Relaxed structures: Cmc21 Si2N2O(110) on Pcca BiGaO3(100)

2 cells of Si2N2O(110) on 1 of BiGaO3(100), with [1-10] along [010]; the film is strained by +1.9% and −1.4% in the plane and +0.1% along its normal. The learned potential PET-MAD placed the film on the substrate, for up to three pairs of terminations. DFT then relaxed up to 6 Å on each side of the interface, with the rest of the substrate held and the rest of the film rigid, and the same atoms of each slab alone.

The interface (14 Bi, 14 Ga, 32 N, 58 O and 32 Si atoms), relaxed in r2SCAN+rVV10:
150
Lattice="5.1431 0 0 0 9.8779 0 0 0 50.4" pbc="T T F"
O 3.679 4.163 6.907
O 3.116 6.975 7.014
O 1.654 9.649 7.029
Bi 4.786 5.827 7.359
Bi 0.261 1.045 7.792
Ga 2.668 8.46 7.931
Ga 2.75 3.908 8.434
O 4.213 9.347 8.543
O 0.973 4.083 8.61
O 3.402 2.423 9.305
O 3.691 5.306 9.513
O 1.954 7.8 9.537
O 1.083 0.722 9.787
Bi 0.038 8.764 10.525
Ga 2.596 1.407 10.62
Bi 0.042 3.749 10.586
Ga 2.566 6.405 10.592
O 1.085 5.54 11.277
O 3.913 0.478 11.468
O 1.838 2.521 11.918
O 3.322 7.296 12.038
O 3.956 4.435 12.442
O 1.187 9.374 12.442
Bi 0 1.125 13.283
Ga 2.572 3.549 13.283
Bi 0 6.064 13.283
Ga 2.572 8.488 13.283
O 1.187 4.435 14.125
O 3.956 9.374 14.125
O 3.289 2.47 14.637
O 1.854 7.408 14.637
O 1.187 0.504 15.149
O 3.956 5.443 15.149
Ga 2.572 1.39 15.99
Bi 0 3.814 15.99
Ga 2.572 6.329 15.99
Bi 0 8.753 15.99
O 3.956 0.504 16.831
O 1.187 5.443 16.831
O 1.854 2.47 17.343
O 3.289 7.408 17.343
O 3.956 4.435 17.856
O 1.187 9.374 17.856
Bi 0 1.125 18.697
Ga 2.572 3.549 18.697
Bi 0 6.064 18.697
Ga 2.572 8.488 18.697
O 1.187 4.435 19.538
O 3.956 9.374 19.538
O 1.758 7.303 19.927
O 3.437 2.499 19.957
O 1.315 0.604 20.429
O 4.06 5.618 20.78
Bi 5.007 3.728 21.34
Ga 2.573 1.497 21.415
Ga 2.588 6.55 21.387
Bi 0.016 9.079 21.505
O 4.181 0.979 22.142
O 2.022 3.122 22.099
O 3.134 8.08 22.205
O 1.681 5.729 22.899
O 1.633 0.493 23.159
Ga 2.581 4.143 23.481
O 4.367 4.465 23.56
Ga 2.796 9.047 23.709
O 4.448 9.184 24.417
Bi 0.151 1.241 24.522
Bi 0.211 6.343 24.472
O 1.804 3.25 24.865
O 1.814 8.029 24.923
N 1.249 5.471 26.243
N 1.351 0.512 26.287
Si 1.736 3.839 26.371
Si 1.726 8.742 26.404
O 3.225 3.638 26.972
O 3.175 8.467 27.047
N 0.631 2.977 27.386
N 0.59 7.909 27.394
Si 0.922 1.302 27.741
Si 0.897 6.252 27.741
Si 4.408 3.793 28.065
Si 4.382 8.728 28.075
N 4.638 0.533 28.367
N 4.66 5.464 28.401
O 2.08 6.051 28.834
O 2.052 1.125 28.898
Si 3.56 1.323 29.46
N 3.956 3.006 29.535
Si 3.561 6.262 29.462
N 3.955 7.943 29.553
N 3.68 0.544 31.001
N 3.664 5.478 30.999
Si 4.063 3.792 31.067
Si 4.064 8.734 31.074
O 0.426 3.561 31.618
O 0.426 8.5 31.618
N 2.986 3.011 32.168
N 2.986 7.949 32.168
Si 3.216 1.325 32.476
Si 3.216 6.264 32.476
Si 1.565 3.798 32.745
Si 1.565 8.737 32.745
N 1.794 0.543 33.053
N 1.794 5.482 33.053
O 4.349 1.088 33.61
O 4.349 6.027 33.61
Si 0.714 1.329 34.15
Si 0.714 6.267 34.15
N 1.09 3.017 34.213
N 1.09 7.956 34.213
N 0.847 0.546 35.682
Si 1.217 3.796 35.746
N 0.847 5.485 35.682
Si 1.217 8.735 35.746
O 2.723 3.561 36.293
O 2.723 8.5 36.293
N 0.139 3.011 36.844
N 0.139 7.949 36.844
Si 0.369 1.325 37.151
Si 0.369 6.264 37.151
Si 3.861 3.798 37.42
Si 3.861 8.737 37.42
N 4.091 0.543 37.729
N 4.091 5.482 37.729
O 1.502 1.088 38.286
O 1.502 6.027 38.286
Si 3.012 1.332 38.821
Si 3.012 6.271 38.821
N 3.378 3.018 38.884
N 3.378 7.957 38.884
N 3.167 0.554 40.356
Si 3.56 3.8 40.412
N 3.167 5.493 40.356
Si 3.56 8.738 40.412
O 5.105 3.599 40.861
O 5.105 8.538 40.861
N 2.498 3.015 41.536
N 2.498 7.954 41.536
Si 2.671 1.322 41.817
Si 2.671 6.261 41.817
Si 1.023 3.768 42.115
Si 1.023 8.707 42.115
N 1.241 0.536 42.363
N 1.241 5.475 42.363
O 3.769 0.931 42.989
O 3.769 5.87 42.989
Si 0.103 1.522 43.086
Si 0.103 6.461 43.086
N 0.452 3.03 43.494
N 0.452 7.969 43.494

The strained slab of Cmc21 Si2N2O(110) alone (32 N, 16 O and 32 Si atoms), relaxed in r2SCAN+rVV10:
80
Lattice="5.1431 0 0 0 9.8779 0 0 0 30.24" pbc="T T F"
N 1.49 0.556 6.57
N 1.49 5.495 6.57
Si 1.834 3.984 6.964
Si 1.834 8.923 6.965
O 3.311 3.397 7.076
O 3.311 8.336 7.076
N 0.692 3 7.684
N 0.692 7.939 7.685
Si 0.914 1.293 7.944
Si 0.914 6.231 7.944
Si 4.411 3.787 8.246
Si 4.41 8.726 8.246
N 4.576 0.542 8.522
N 4.577 5.481 8.522
O 1.967 1.141 9.207
O 1.966 6.08 9.207
Si 3.516 1.326 9.65
N 3.92 3.019 9.707
Si 3.515 6.264 9.65
N 3.919 7.958 9.707
N 3.699 0.545 11.18
Si 4.067 3.797 11.247
N 3.699 5.484 11.181
Si 4.067 8.736 11.247
O 0.43 3.559 11.79
O 0.43 8.498 11.79
N 2.989 3.008 12.34
N 2.989 7.947 12.34
Si 3.219 1.322 12.648
Si 3.219 6.261 12.648
Si 1.568 3.795 12.917
Si 1.568 8.734 12.917
N 1.798 0.541 13.225
N 1.798 5.48 13.225
O 4.352 1.085 13.782
O 4.352 6.024 13.782
Si 0.718 1.326 14.322
Si 0.718 6.265 14.322
N 1.093 3.014 14.385
N 1.093 7.953 14.385
N 0.851 0.544 15.854
Si 1.22 3.793 15.918
N 0.851 5.483 15.854
Si 1.22 8.732 15.918
O 2.726 3.559 16.465
O 2.726 8.498 16.465
N 0.142 3.008 17.015
N 0.142 7.947 17.015
Si 0.372 1.322 17.323
Si 0.372 6.261 17.323
Si 3.865 3.795 17.592
Si 3.865 8.734 17.592
N 4.094 0.541 17.901
N 4.094 5.48 17.901
O 1.506 1.085 18.458
O 1.506 6.024 18.458
Si 3.015 1.329 18.993
Si 3.015 6.268 18.993
N 3.381 3.015 19.056
N 3.381 7.954 19.056
N 3.17 0.551 20.528
N 3.17 5.49 20.528
Si 3.563 3.797 20.584
Si 3.563 8.736 20.584
O 5.108 3.596 21.033
O 5.108 8.535 21.033
N 2.501 3.013 21.707
N 2.501 7.952 21.707
Si 2.675 1.32 21.989
Si 2.675 6.259 21.989
Si 1.026 3.766 22.287
Si 1.026 8.705 22.287
N 1.244 0.533 22.535
N 1.244 5.472 22.535
O 3.772 0.928 23.161
O 3.772 5.867 23.161
Si 0.106 1.52 23.258
Si 0.106 6.459 23.258
N 0.456 3.028 23.666
N 0.456 7.967 23.666
